Relaxed structures from a DFT study of these cases:
- bis(ethylcyclopentadienyl)ruthenium adsorbed on a full inhibitor layer of benzenethiol (bound by PhSH → C6H5S* + ½ H2; 5.4 per nm²) on bare Cu(111)
- the reaction [C6H5S]* + Ru(EtCp)2 → EtCp* + [C6H5S]Ru(EtCp) (Ru(EtCp)2 = bis(ethylcyclopentadienyl)ruthenium) at a full inhibitor layer of benzenethiol (bound by PhSH → C6H5S* + ½ H2; 5.4 per nm²) on bare Cu(111)
- the reaction Ru(EtCp)2 → Ru(EtCp)* + EtCp* (Ru(EtCp)2 = bis(ethylcyclopentadienyl)ruthenium) at a full inhibitor layer of benzenethiol (bound by PhSH → C6H5S* + ½ H2; 5.4 per nm²) on bare Cu(111)
- bis(ethylcyclopentadienyl)ruthenium adsorbed on a full inhibitor layer of benzenethiol (bound by PhSH → C6H5S* + ½ H2; 5.4 per nm²), less one molecule per cell, on bare Cu(111)
- the reaction Ru(EtCp)2 → C14H17Ru* + H* (by C-H scission; Ru(EtCp)2 = bis(ethylcyclopentadienyl)ruthenium) at a full inhibitor layer of benzenethiol (bound by PhSH → C6H5S* + ½ H2; 5.4 per nm²), less one molecule per cell, on bare Cu(111)
- the reaction [C6H5S]* + Ru(EtCp)2 → EtCp* + [C6H5S]Ru(EtCp) (Ru(EtCp)2 = bis(ethylcyclopentadienyl)ruthenium) at a full inhibitor layer of benzenethiol (bound by PhSH → C6H5S* + ½ H2; 5.4 per nm²), less one molecule per cell, on bare Cu(111)
- the reaction Ru(EtCp)2 → Ru(EtCp)* + EtCp* (Ru(EtCp)2 = bis(ethylcyclopentadienyl)ruthenium) at a full inhibitor layer of benzenethiol (bound by PhSH → C6H5S* + ½ H2; 5.4 per nm²), less one molecule per cell, on bare Cu(111)

They can include metastable forms and reference structures, such as a clean host or a free molecule. Learned potentials proposed many of the starting structures, and made any amorphous part.

A slab (C49Cu108H44S7), relaxed in r2SCAN+rVV10 with the first 54 atoms held:
208
Lattice="13.0813 0 0 -6.5407 11.3288 0 0 0 32.5" pbc="T T F"
Cu 2.907 0 6
Cu 7.267 0 6
Cu 11.628 0 6
Cu 0.727 1.259 6
Cu 5.087 1.259 6
Cu 9.448 1.259 6
Cu -1.454 2.518 6
Cu 2.907 2.518 6
Cu 7.267 2.518 6
Cu 0.727 3.776 6
Cu 5.087 3.776 6
Cu 9.448 3.776 6
Cu -1.454 5.035 6
Cu 2.907 5.035 6
Cu 7.267 5.035 6
Cu -3.634 6.294 6
Cu 0.727 6.294 6
Cu 5.087 6.294 6
Cu -1.454 7.553 6
Cu 2.907 7.553 6
Cu 7.267 7.553 6
Cu -3.634 8.811 6
Cu 0.727 8.811 6
Cu 5.087 8.811 6
Cu -5.814 10.07 6
Cu -1.453 10.07 6
Cu 2.907 10.07 6
Cu 1.454 0 8.056
Cu 5.814 0 8.056
Cu 10.174 0 8.056
Cu -0.727 1.259 8.056
Cu 3.634 1.259 8.056
Cu 7.994 1.259 8.056
Cu 1.454 2.518 8.056
Cu 5.814 2.518 8.056
Cu 10.174 2.518 8.056
Cu -0.727 3.776 8.056
Cu 3.634 3.776 8.056
Cu 7.994 3.776 8.056
Cu -2.907 5.035 8.056
Cu 1.454 5.035 8.056
Cu 5.814 5.035 8.056
Cu -0.727 6.294 8.056
Cu 3.634 6.294 8.056
Cu 7.994 6.294 8.056
Cu -2.907 7.553 8.056
Cu 1.454 7.553 8.056
Cu 5.814 7.553 8.056
Cu -5.087 8.811 8.056
Cu -0.727 8.811 8.056
Cu 3.634 8.811 8.056
Cu -2.907 10.07 8.056
Cu 1.454 10.07 8.056
Cu 5.814 10.07 8.056
Cu 6.517 11.324 10.048
Cu 10.894 1.23 10.057
Cu 2.164 1.257 10.105
Cu 0 2.507 10.106
Cu 4.343 2.495 10.101
Cu 8.716 2.492 10.105
Cu 10.896 3.732 10.126
Cu 2.17 3.779 10.1
Cu 6.545 3.752 10.085
Cu 0 5.031 10.078
Cu 4.367 5.046 10.131
Cu 8.714 5.003 10.135
Cu -2.186 6.276 10.087
Cu 2.173 6.274 10.105
Cu 6.547 6.275 10.115
Cu 8.711 7.53 10.11
Cu 4.369 7.559 10.106
Cu -2.212 8.782 10.108
Cu 2.174 8.811 10.094
Cu 6.528 8.796 10.115
Cu -4.387 10.072 10.142
Cu -0.01 10.055 10.097
Cu 4.356 10.067 10.123
Cu -2.198 11.316 10.088
Cu 2.165 11.305 10.104
Cu 6.517 1.248 10.158
Cu -0.007 7.551 10.151
Cu 0.724 1.239 12.134
Cu 9.486 1.199 12.074
Cu 2.847 2.561 12.123
Cu 0.661 3.727 12.145
Cu 5.085 3.745 12.087
Cu -1.451 4.97 12.087
Cu 9.436 6.203 12.132
Cu 2.898 7.541 12.077
Cu -1.476 10.042 12.066
Cu 2.92 10.045 12.134
Cu 7.171 10.121 12.129
Cu 7.231 0.012 12.173
Cu 5.098 1.226 12.196
Cu 11.637 2.409 12.159
Cu 7.262 2.473 12.18
Cu 9.552 3.683 12.188
Cu 2.989 5.029 12.168
Cu 7.216 5.023 12.154
Cu 0.706 6.298 12.152
Cu 5.082 6.27 12.205
Cu -1.414 7.503 12.167
Cu 7.296 7.545 12.156
Cu 0.703 8.776 12.201
Cu -3.735 8.892 12.166
Cu 5.019 8.874 12.158
Cu -3.674 11.311 12.17
S 11.972 0.231 13.143
S -2.961 7.55 13.797
S 3.59 1.237 13.899
S 8.059 3.722 13.893
S 1.481 4.92 13.858
S 5.769 7.65 13.909
S 1.478 10.042 13.924
H -1.637 10.119 14.82
C 12.027 0.12 14.913
H -0.655 3.342 15.037
H 0.878 7.398 15.019
H -5.655 10.516 14.963
H 10.086 1.023 15.145
H 5.884 2.186 15.083
C 3.65 0.416 15.477
C 7.784 3.089 15.536
C 1.223 4.291 15.499
H 6.418 5.335 15.476
H -1.309 5.979 15.545
C -3.164 7.064 15.487
C 6.569 10.839 15.548
C 5.327 7.192 15.569
C 1.237 9.441 15.587
C 10.924 0.553 15.65
H 8.043 8.094 15.688
C -2.165 10.568 15.656
C 0.07 3.57 15.814
C 0.952 8.1 15.843
C 6.612 2.403 15.857
H 4.186 8.975 15.931
C 5.8 5.973 16.095
C -2.171 6.313 16.112
H 3.067 5.128 16.221
C -4.282 7.503 16.192
H 9.63 3.918 16.258
C 4.552 8.04 16.341
H 8.077 0.065 16.425
H 2.407 1.911 16.388
C 2.977 1.006 16.546
C 8.732 3.371 16.519
C 2.173 4.573 16.481
C 1.339 10.352 16.638
C -2.123 9.981 16.913
C 6.535 10.648 16.922
C 10.91 0.367 17.026
H -1.573 9.059 17.049
C -0.136 3.153 17.122
C 6.393 2.006 17.171
C 0.767 7.682 17.155
H 5.488 1.465 17.417
H -1.032 2.596 17.363
C 5.46 5.591 17.372
H 0.553 6.639 17.352
H -5.715 10.158 17.415
C -2.298 6.015 17.463
C 8.683 7.19 17.537
H 10.059 0.711 17.601
C 4.188 7.658 17.647
C 5.439 11.077 17.663
C 3.046 0.419 17.802
C 8.497 2.976 17.829
C 1.96 4.132 17.782
H 5.803 4.635 17.752
C 1.152 9.921 17.944
H -1.527 5.431 17.953
C -2.78 10.57 17.99
C 0.804 3.431 18.109
H 7.825 7.543 18.101
H 3.401 8.223 18.138
C 7.329 2.295 18.16
C 4.626 6.41 18.17
C -3.407 6.455 18.178
C 0.862 8.586 18.208
H 2.707 4.333 18.54
H 2.522 0.884 18.631
H 9.227 3.217 18.595
H 5.417 10.916 18.733
H 1.221 10.638 18.755
H -2.741 10.104 18.968
H 0.64 3.091 19.125
H 4.151 5.985 19.051
H 7.143 1.997 19.186
H -3.504 6.227 19.233
H 0.708 8.25 19.227
Cu 5.519 7.881 19.252
H 7.481 5.047 19.725
H -5.561 10.47 19.861
C 7.226 9.537 20.321
H -3.961 8.391 20.359
C 8.068 8.452 20.601
C 7.249 4.92 20.785
C 5.91 9.205 20.755
H 6.162 4.88 20.88
H 5.088 9.897 20.889
H 7.651 3.956 21.11
C 7.315 7.417 21.188
C 5.973 7.867 21.298
H 8.914 6.068 21.541
C 7.822 6.074 21.61
H 5.19 7.382 21.867
H 7.587 5.902 22.667

A molecule (C13H14RuS), relaxed in r2SCAN+rVV10:
29
C13H14RuS
S 2.787 -0.853 -1.076
C 1.218 -0.638 -1.821
C 0.341 -1.711 -2.118
C -0.93 -1.464 -2.578
C -1.411 -0.147 -2.714
C -0.597 0.914 -2.398
C 0.722 0.692 -1.955
H 0.697 -2.725 -1.985
H -1.58 -2.296 -2.822
H -2.42 0.024 -3.066
H -0.948 1.932 -2.514
H 1.43 1.522 -1.933
Ru 1.455 0.469 0.22
C -0.008 1.506 1.466
C 0.163 0.152 1.892
C -0.887 -0.905 1.999
C -2.071 -0.699 1.064
C 1.546 -0.009 2.276
C 2.226 1.221 2.04
C 1.257 2.155 1.516
H -0.92 1.935 1.084
H -0.42 -1.875 1.806
H -1.236 -0.938 3.039
H -1.737 -0.628 0.028
H -2.615 0.216 1.308
H -2.773 -1.53 1.141
H 1.984 -0.921 2.653
H 3.27 1.425 2.223
H 1.458 3.175 1.226

A slab (C56Cu108H53RuS7), relaxed in r2SCAN+rVV10 with the first 54 atoms held:
225
Lattice="13.0813 0 0 -6.5407 11.3288 0 0 0 32.5" pbc="T T F"
Cu 2.907 0 6
Cu 7.267 0 6
Cu 11.628 0 6
Cu 0.727 1.259 6
Cu 5.087 1.259 6
Cu 9.448 1.259 6
Cu -1.454 2.518 6
Cu 2.907 2.518 6
Cu 7.267 2.518 6
Cu 0.727 3.776 6
Cu 5.087 3.776 6
Cu 9.448 3.776 6
Cu -1.454 5.035 6
Cu 2.907 5.035 6
Cu 7.267 5.035 6
Cu -3.634 6.294 6
Cu 0.727 6.294 6
Cu 5.087 6.294 6
Cu -1.454 7.553 6
Cu 2.907 7.553 6
Cu 7.267 7.553 6
Cu -3.634 8.811 6
Cu 0.727 8.811 6
Cu 5.087 8.811 6
Cu -5.814 10.07 6
Cu -1.453 10.07 6
Cu 2.907 10.07 6
Cu 1.454 0 8.056
Cu 5.814 0 8.056
Cu 10.174 0 8.056
Cu -0.727 1.259 8.056
Cu 3.634 1.259 8.056
Cu 7.994 1.259 8.056
Cu 1.454 2.518 8.056
Cu 5.814 2.518 8.056
Cu 10.174 2.518 8.056
Cu -0.727 3.776 8.056
Cu 3.634 3.776 8.056
Cu 7.994 3.776 8.056
Cu -2.907 5.035 8.056
Cu 1.454 5.035 8.056
Cu 5.814 5.035 8.056
Cu -0.727 6.294 8.056
Cu 3.634 6.294 8.056
Cu 7.994 6.294 8.056
Cu -2.907 7.553 8.056
Cu 1.454 7.553 8.056
Cu 5.814 7.553 8.056
Cu -5.087 8.811 8.056
Cu -0.727 8.811 8.056
Cu 3.634 8.811 8.056
Cu -2.907 10.07 8.056
Cu 1.454 10.07 8.056
Cu 5.814 10.07 8.056
Cu 4.356 0.003 10.091
Cu 6.527 1.243 10.145
Cu 10.902 1.242 10.109
Cu 2.14 1.253 10.111
Cu -0.013 2.503 10.11
Cu 4.342 2.512 10.093
Cu 8.7 2.509 10.093
Cu 2.172 3.752 10.117
Cu 6.537 3.772 10.115
Cu 10.881 3.758 10.116
Cu 0.014 5.021 10.097
Cu 4.346 5.015 10.135
Cu 8.713 5.03 10.109
Cu -2.185 6.288 10.083
Cu 2.173 6.275 10.08
Cu 6.543 6.288 10.121
Cu -4.35 7.541 10.135
Cu -0.017 7.539 10.136
Cu 4.361 7.539 10.09
Cu -2.187 8.796 10.087
Cu 2.168 8.807 10.092
Cu 6.533 8.793 10.088
Cu -4.361 10.047 10.102
Cu 0.002 10.06 10.101
Cu 4.359 10.051 10.149
Cu 2.164 11.309 10.089
Cu 6.523 11.313 10.082
Cu 2.885 0.001 12.104
Cu 9.448 1.242 12.07
Cu 2.825 2.45 12.15
Cu 5.112 3.786 12.15
Cu -1.434 5.034 12.074
Cu -3.601 6.237 12.149
Cu 5.032 6.24 12.139
Cu 0.71 6.349 12.15
Cu 2.903 7.548 12.063
Cu 7.36 7.586 12.14
Cu 0.693 8.779 12.145
Cu -5.801 10.07 12.09
Cu -1.462 10.097 12.079
Cu 7.25 0.017 12.19
Cu 0.687 1.209 12.191
Cu 5.054 1.24 12.184
Cu 7.257 2.451 12.15
Cu -1.48 2.569 12.161
Cu 0.695 3.704 12.151
Cu 9.49 3.763 12.165
Cu 2.9 5.025 12.16
Cu 7.263 5.083 12.165
Cu -1.442 7.559 12.172
Cu 5.084 8.813 12.175
Cu -3.624 8.917 12.192
Cu 2.946 10.06 12.155
Cu 5.08 11.264 12.177
S 5.906 7.54 13.836
S 12.222 1.242 13.945
S 4.297 2.556 13.905
S 8.062 3.787 13.885
S 1.389 5.062 13.872
S -2.893 7.631 13.906
S 1.532 10.076 13.89
H 1.768 0.116 14.663
H -1.206 11.239 14.659
H -2.326 4.376 14.897
H 3.43 6.814 15.033
H 8.826 1.299 15.107
H -0.32 6.948 15.111
H 4.823 9.831 15.267
C 0.039 1.109 15.481
C 4.761 1.824 15.458
C 8.708 4.107 15.51
C 2.046 5.235 15.512
C -2.22 7.861 15.541
C 6.079 8.099 15.513
C 1.987 10.542 15.545
C 1.294 0.509 15.561
C 5.228 0.516 15.555
C 10.058 4.38 15.73
C 3.023 6.183 15.816
C 8.82 0.534 15.876
C -0.954 7.384 15.876
H 7.376 6.463 16.015
C 5.417 9.241 15.957
H 1.766 8.527 16.24
H -4.013 8.82 16.234
H 0.777 3.67 16.258
H 6.768 3.848 16.394
C 6.853 7.335 16.384
H 4.245 3.622 16.518
C 1.522 4.414 16.511
C -3.04 8.436 16.511
C 1.974 9.549 16.523
C -0.575 1.612 16.63
H 11.53 2.074 16.556
C 4.615 2.607 16.604
C 7.808 4.086 16.577
C 1.933 0.42 16.79
H -3.628 11.292 16.849
C -0.991 11.322 16.8
H -0.629 10.305 16.871
C -2.592 4.67 17.019
C 3.465 6.312 17.13
C 9.063 0.858 17.205
H -1.546 4.904 17.184
C -0.535 7.442 17.201
C 5.534 9.61 17.291
H 4.218 7.054 17.366
H 9.268 1.889 17.47
H 0.438 7.041 17.466
H 5.026 10.5 17.636
C 6.957 7.714 17.715
C 4.945 2.075 17.844
C 1.971 4.549 17.816
C -2.606 8.492 17.829
C 2.21 9.887 17.846
C 5.413 0.768 17.947
C 1.33 0.926 17.936
C 0.076 1.519 17.855
C 8.252 4.382 17.858
C 9.591 4.692 18.081
C 2.94 5.498 18.131
C -1.361 7.982 18.183
C 6.298 8.852 18.171
C 2.475 11.207 18.193
H 7.571 7.122 18.385
H 1.556 3.914 18.591
H -3.252 8.937 18.579
H 2.194 9.11 18.604
H -0.398 1.92 18.746
H 4.839 2.693 18.73
H 7.544 4.375 18.68
H 5.676 0.353 18.913
H 1.851 0.861 18.885
H 9.936 4.956 19.073
H 9.197 0.145 19.227
H 3.286 5.601 19.154
H -1.033 8.007 19.215
H 6.386 9.155 19.209
H -0.874 4.204 19.325
H 10.439 2.537 19.716
H 0.929 6.129 19.825
H 2.811 2.805 20.162
C -0.724 4.691 20.277
C 0.236 5.716 20.541
C 10.483 2.27 20.775
H 11.392 1.689 20.938
H 0.811 1.174 20.957
H 9.622 1.635 20.988
C 2.374 2.77 21.149
H 9.541 4.07 21.471
C -1.453 4.428 21.484
C 1.316 1.908 21.569
C 10.464 3.506 21.664
Ru 0.67 3.982 21.792
C 0.114 6.091 21.911
C 2.757 3.565 22.271
H 3.53 4.319 22.28
H 0.704 6.838 22.421
C -0.923 5.298 22.49
H 10.416 3.207 22.715
C 1.038 2.159 22.951
H 12.316 1.067 23.153
C 1.936 3.19 23.378
H -1.261 5.347 23.514
C 0.057 1.404 23.792
H 0.544 0.493 24.162
H 1.984 3.617 24.368
H -0.97 3.112 24.629
C -0.494 2.193 24.973
H 11.852 1.605 25.524
H 0.298 2.469 25.671

A slab (C56Cu108H53RuS7), relaxed in r2SCAN+rVV10 with the first 54 atoms held:
225
Lattice="13.0813 0 0 -6.5407 11.3288 0 0 0 32.5" pbc="T T F"
Cu 2.907 0 6
Cu 7.267 0 6
Cu 11.628 0 6
Cu 0.727 1.259 6
Cu 5.087 1.259 6
Cu 9.448 1.259 6
Cu -1.454 2.518 6
Cu 2.907 2.518 6
Cu 7.267 2.518 6
Cu 0.727 3.776 6
Cu 5.087 3.776 6
Cu 9.448 3.776 6
Cu -1.454 5.035 6
Cu 2.907 5.035 6
Cu 7.267 5.035 6
Cu -3.634 6.294 6
Cu 0.727 6.294 6
Cu 5.087 6.294 6
Cu -1.454 7.553 6
Cu 2.907 7.553 6
Cu 7.267 7.553 6
Cu -3.634 8.811 6
Cu 0.727 8.811 6
Cu 5.087 8.811 6
Cu -5.814 10.07 6
Cu -1.453 10.07 6
Cu 2.907 10.07 6
Cu 1.454 0 8.056
Cu 5.814 0 8.056
Cu 10.174 0 8.056
Cu -0.727 1.259 8.056
Cu 3.634 1.259 8.056
Cu 7.994 1.259 8.056
Cu 1.454 2.518 8.056
Cu 5.814 2.518 8.056
Cu 10.174 2.518 8.056
Cu -0.727 3.776 8.056
Cu 3.634 3.776 8.056
Cu 7.994 3.776 8.056
Cu -2.907 5.035 8.056
Cu 1.454 5.035 8.056
Cu 5.814 5.035 8.056
Cu -0.727 6.294 8.056
Cu 3.634 6.294 8.056
Cu 7.994 6.294 8.056
Cu -2.907 7.553 8.056
Cu 1.454 7.553 8.056
Cu 5.814 7.553 8.056
Cu -5.087 8.811 8.056
Cu -0.727 8.811 8.056
Cu 3.634 8.811 8.056
Cu -2.907 10.07 8.056
Cu 1.454 10.07 8.056
Cu 5.814 10.07 8.056
Cu 6.538 1.239 10.12
Cu 10.888 1.247 10.098
Cu 2.178 1.264 10.095
Cu -0.008 2.518 10.113
Cu 4.35 2.512 10.084
Cu 8.706 2.511 10.102
Cu 2.172 3.754 10.109
Cu 6.52 3.766 10.122
Cu 10.89 3.756 10.129
Cu 0 5.018 10.095
Cu 4.357 5.015 10.121
Cu 8.708 5.02 10.104
Cu -2.187 6.279 10.104
Cu 2.17 6.281 10.093
Cu 6.534 6.293 10.13
Cu -0.008 7.529 10.143
Cu 4.363 7.55 10.083
Cu 8.717 7.539 10.124
Cu -2.187 8.781 10.089
Cu 2.175 8.818 10.102
Cu 6.532 8.797 10.091
Cu -4.37 10.043 10.087
Cu 0.002 10.047 10.1
Cu -2.192 11.308 10.077
Cu 2.168 11.309 10.104
Cu 6.511 11.321 10.087
Cu 4.361 10.062 10.179
Cu 2.889 0.003 12.1
Cu 0.745 1.232 12.099
Cu 5.05 1.211 12.093
Cu 9.41 1.245 12.088
Cu -1.465 5.028 12.111
Cu 2.87 5.044 12.113
Cu 7.212 5.087 12.14
Cu 4.993 6.244 12.143
Cu 9.431 6.234 12.138
Cu 2.898 7.552 12.072
Cu -5.818 10.101 12.089
Cu -1.475 10.075 12.086
Cu 7.221 0.006 12.183
Cu 2.889 2.447 12.186
Cu 7.211 2.435 12.151
Cu -1.416 2.522 12.171
Cu 0.755 3.723 12.177
Cu 5.088 3.723 12.186
Cu 9.502 3.759 12.163
Cu 0.755 6.292 12.181
Cu -1.423 7.551 12.172
Cu 7.331 7.605 12.156
Cu 0.703 8.755 12.157
Cu 5.09 8.82 12.192
Cu -3.662 8.923 12.158
Cu 2.947 10.069 12.193
Cu 5.12 11.326 12.227
S 7.997 3.804 13.815
S -2.941 7.673 13.835
S 5.856 7.478 13.87
S 1.421 10.086 13.9
S 11.119 1.318 13.998
S 3.751 3.458 13.999
S 0.183 5.047 13.956
H 4.829 0.681 14.313
H 0.831 0.439 14.437
H 2.572 6.669 14.691
H 4.361 9.771 14.902
H 8.319 1.353 15.197
H -2.763 4.852 15.215
C 4.645 1.122 15.293
C 0.422 0.819 15.373
C 12.204 1.32 15.414
C 4.132 2.413 15.397
C 8.271 4.246 15.512
C 1.058 5.352 15.48
C -2.689 8.126 15.532
C 5.663 8.164 15.501
C 2.159 6.203 15.582
H -0.732 7.247 15.595
C 1.521 10.585 15.607
H -4.606 9.084 15.73
C 4.866 9.282 15.73
C 9.507 4.741 15.928
C 8.241 0.592 15.964
H 6.274 3.688 16.081
C -1.509 7.743 16.165
C -3.698 8.778 16.238
H 1.264 8.57 16.291
H -1.238 10.705 16.345
C 4.912 0.383 16.437
C 7.223 4.085 16.418
H 6.952 6.673 16.357
H 2.202 0.405 16.484
C 1.19 0.787 16.528
H -0.308 4.075 16.53
C 11.68 1.793 16.619
H 10.672 2.189 16.644
C 0.536 4.747 16.623
C 6.322 7.53 16.554
C 1.397 9.601 16.585
C 3.895 2.963 16.659
H 3.493 3.965 16.737
C 2.716 6.458 16.831
H 3.564 7.128 16.907
C 4.729 9.764 17.025
H 4.114 10.636 17.202
C 8.304 0.929 17.311
C 9.674 5.098 17.26
C -1.359 7.98 17.524
H 8.431 1.967 17.592
H -2.46 5.515 17.578
C -3.53 9.015 17.596
C 4.687 0.932 17.695
C 0.665 1.243 17.733
C 7.408 4.44 17.748
C -0.631 1.745 17.775
C 4.182 2.224 17.799
C 6.17 8.018 17.845
C 1.1 5.002 17.864
C 1.454 9.953 17.926
C 2.185 5.867 17.975
H -0.448 7.66 18.015
C 5.375 9.135 18.084
H -4.319 9.521 18.142
C 8.63 4.955 18.171
C -2.37 8.607 18.246
C 1.64 11.28 18.293
H 6.587 4.317 18.445
H 4.907 0.352 18.583
H 1.277 1.215 18.628
H -1.044 2.12 18.706
H 0.687 4.522 18.745
H 6.69 7.524 18.659
H 1.367 9.18 18.682
H 4.004 2.664 18.775
H 2.625 6.073 18.946
H 5.26 9.521 19.091
H 8.776 5.252 19.204
H 8.226 0.226 19.34
H -2.25 8.778 19.31
H -1.716 4.532 19.449
H 9.683 2.798 19.742
H 2.034 3.227 20.032
H 0.059 6.468 20.049
C -1.544 4.949 20.43
H 0.122 1.454 20.736
C -0.603 5.979 20.747
H 10.714 1.88 20.844
C 9.776 2.434 20.768
H 8.951 1.744 20.948
C 1.64 3.08 21.026
C 0.624 2.146 21.398
C -2.216 4.559 21.636
H 8.792 4.12 21.666
C 9.742 3.579 21.772
Ru -0.075 4.163 21.828
C 2.035 3.785 22.205
C -0.682 6.231 22.15
H 2.778 4.566 22.258
C -1.673 5.357 22.695
H -0.09 6.945 22.702
C 0.384 2.262 22.806
H 9.748 3.18 22.791
H 11.702 1.098 22.963
C 1.263 3.282 23.298
C -0.546 1.401 23.604
H -1.969 5.303 23.733
H -0.019 0.477 23.872
H 1.326 3.623 24.321
H -1.591 2.992 24.629
C -1.078 2.06 24.87
H 11.304 1.401 25.386
H -0.271 2.294 25.565

A slab (C42Cu108H35S7), relaxed in r2SCAN+rVV10 with the first 54 atoms held:
192
Lattice="13.0813 0 0 -6.5407 11.3288 0 0 0 27.5" pbc="T T F"
Cu 2.907 0 6
Cu 7.267 0 6
Cu 11.628 0 6
Cu 0.727 1.259 6
Cu 5.087 1.259 6
Cu 9.448 1.259 6
Cu -1.454 2.518 6
Cu 2.907 2.518 6
Cu 7.267 2.518 6
Cu 0.727 3.776 6
Cu 5.087 3.776 6
Cu 9.448 3.776 6
Cu -1.454 5.035 6
Cu 2.907 5.035 6
Cu 7.267 5.035 6
Cu -3.634 6.294 6
Cu 0.727 6.294 6
Cu 5.087 6.294 6
Cu -1.454 7.553 6
Cu 2.907 7.553 6
Cu 7.267 7.553 6
Cu -3.634 8.811 6
Cu 0.727 8.811 6
Cu 5.087 8.811 6
Cu -5.814 10.07 6
Cu -1.453 10.07 6
Cu 2.907 10.07 6
Cu 1.454 0 8.055
Cu 5.814 0 8.055
Cu 10.174 0 8.055
Cu -0.727 1.259 8.055
Cu 3.634 1.259 8.055
Cu 7.994 1.259 8.055
Cu 1.454 2.518 8.055
Cu 5.814 2.518 8.055
Cu 10.174 2.518 8.055
Cu -0.727 3.776 8.055
Cu 3.634 3.776 8.055
Cu 7.994 3.776 8.055
Cu -2.907 5.035 8.055
Cu 1.454 5.035 8.055
Cu 5.814 5.035 8.055
Cu -0.727 6.294 8.055
Cu 3.634 6.294 8.055
Cu 7.994 6.294 8.055
Cu -2.907 7.553 8.055
Cu 1.454 7.553 8.055
Cu 5.814 7.553 8.055
Cu -5.087 8.811 8.055
Cu -0.727 8.811 8.055
Cu 3.634 8.811 8.055
Cu -2.907 10.07 8.055
Cu 1.454 10.07 8.055
Cu 5.814 10.07 8.055
Cu 6.54 1.241 10.121
Cu 10.889 1.247 10.095
Cu 2.179 1.263 10.094
Cu -0.006 2.518 10.112
Cu 4.35 2.512 10.083
Cu 8.706 2.511 10.101
Cu 2.172 3.753 10.109
Cu 6.521 3.766 10.122
Cu 10.891 3.756 10.127
Cu 0.001 5.018 10.096
Cu 4.357 5.015 10.119
Cu 8.708 5.02 10.102
Cu -2.186 6.278 10.103
Cu 2.168 6.28 10.094
Cu 6.534 6.294 10.128
Cu -0.007 7.527 10.145
Cu 4.362 7.549 10.082
Cu 8.718 7.539 10.123
Cu -2.186 8.781 10.09
Cu 2.175 8.818 10.101
Cu 6.532 8.798 10.09
Cu -4.368 10.042 10.088
Cu 0.003 10.047 10.099
Cu -2.19 11.308 10.077
Cu 2.169 11.309 10.103
Cu 6.512 11.32 10.085
Cu 4.36 10.061 10.176
Cu 2.891 0.002 12.099
Cu 0.747 1.231 12.097
Cu 5.053 1.213 12.092
Cu 9.411 1.244 12.085
Cu -1.463 5.028 12.111
Cu 2.87 5.044 12.112
Cu 7.211 5.09 12.137
Cu 4.992 6.243 12.14
Cu 9.431 6.231 12.135
Cu 2.897 7.551 12.071
Cu -5.815 10.101 12.088
Cu -1.473 10.075 12.086
Cu 7.222 0.007 12.183
Cu 2.89 2.447 12.184
Cu 7.216 2.44 12.156
Cu -1.414 2.522 12.164
Cu 0.756 3.723 12.181
Cu 5.09 3.723 12.183
Cu 9.505 3.758 12.159
Cu 0.753 6.287 12.191
Cu -1.422 7.55 12.173
Cu 7.332 7.606 12.153
Cu 0.702 8.753 12.157
Cu 5.09 8.819 12.188
Cu -3.66 8.92 12.161
Cu 2.946 10.068 12.193
Cu 5.122 11.323 12.219
S 8.009 3.823 13.815
S -2.943 7.657 13.836
S 5.857 7.479 13.863
S 1.416 10.083 13.9
S 11.12 1.314 13.982
S 3.752 3.468 13.992
S 0.179 5.034 13.972
H 4.84 0.698 14.319
H 0.846 0.474 14.44
H 2.556 6.677 14.673
H 4.36 9.769 14.899
H 8.309 1.356 15.177
C 4.639 1.138 15.296
H -2.731 4.774 15.262
C 0.418 0.837 15.375
C 12.193 1.32 15.405
C 4.121 2.427 15.395
C 8.278 4.241 15.519
C 1.062 5.356 15.49
C -2.713 8.114 15.535
C 5.661 8.161 15.494
C 2.155 6.218 15.573
H -0.769 7.21 15.638
C 1.504 10.593 15.605
H -4.621 9.097 15.693
C 4.863 9.278 15.726
C 8.228 0.602 15.951
H 6.25 3.76 16.048
C 9.526 4.677 15.962
C -1.547 7.724 16.19
C -3.724 8.787 16.218
H 6.95 6.668 16.348
H 1.234 8.585 16.307
C 4.895 0.4 16.444
C 7.21 4.106 16.407
H -1.251 10.723 16.357
H 2.185 0.425 16.507
C 1.168 0.797 16.541
C 6.319 7.524 16.547
C 11.648 1.774 16.607
H 10.636 2.158 16.623
H -0.282 4.078 16.57
C 0.554 4.76 16.646
C 1.372 9.618 16.591
C 3.865 2.976 16.653
H 3.458 3.976 16.727
C 2.721 6.494 16.813
H 3.563 7.172 16.874
C 4.721 9.753 17.023
H 4.104 10.623 17.203
C 8.291 0.95 17.294
C 9.694 4.985 17.307
C -1.409 7.984 17.547
H 8.424 1.99 17.566
C -3.572 9.044 17.574
C 4.651 0.948 17.699
C 0.62 1.228 17.745
C 7.395 4.413 17.749
H -2.422 5.337 17.652
C -0.681 1.717 17.773
C 4.138 2.237 17.797
C 6.163 8.005 17.839
C 1.124 5.044 17.88
C 1.43 9.982 17.929
C 2.202 5.919 17.97
H -0.507 7.664 18.055
C 5.365 9.12 18.081
H -4.362 9.565 18.102
C 8.635 4.856 18.201
C -2.421 8.638 18.243
C 1.622 11.311 18.286
H 6.562 4.302 18.433
H 4.862 0.368 18.589
H 1.215 1.191 18.651
H -1.119 2.063 18.703
H 6.681 7.508 18.652
H 1.339 9.216 18.692
H 3.934 2.674 18.769
H 0.722 4.572 18.77
H 2.648 6.145 18.932
H 5.248 9.501 19.088
H 8.779 5.102 19.247
H 8.209 0.268 19.33
H -2.307 8.841 19.302
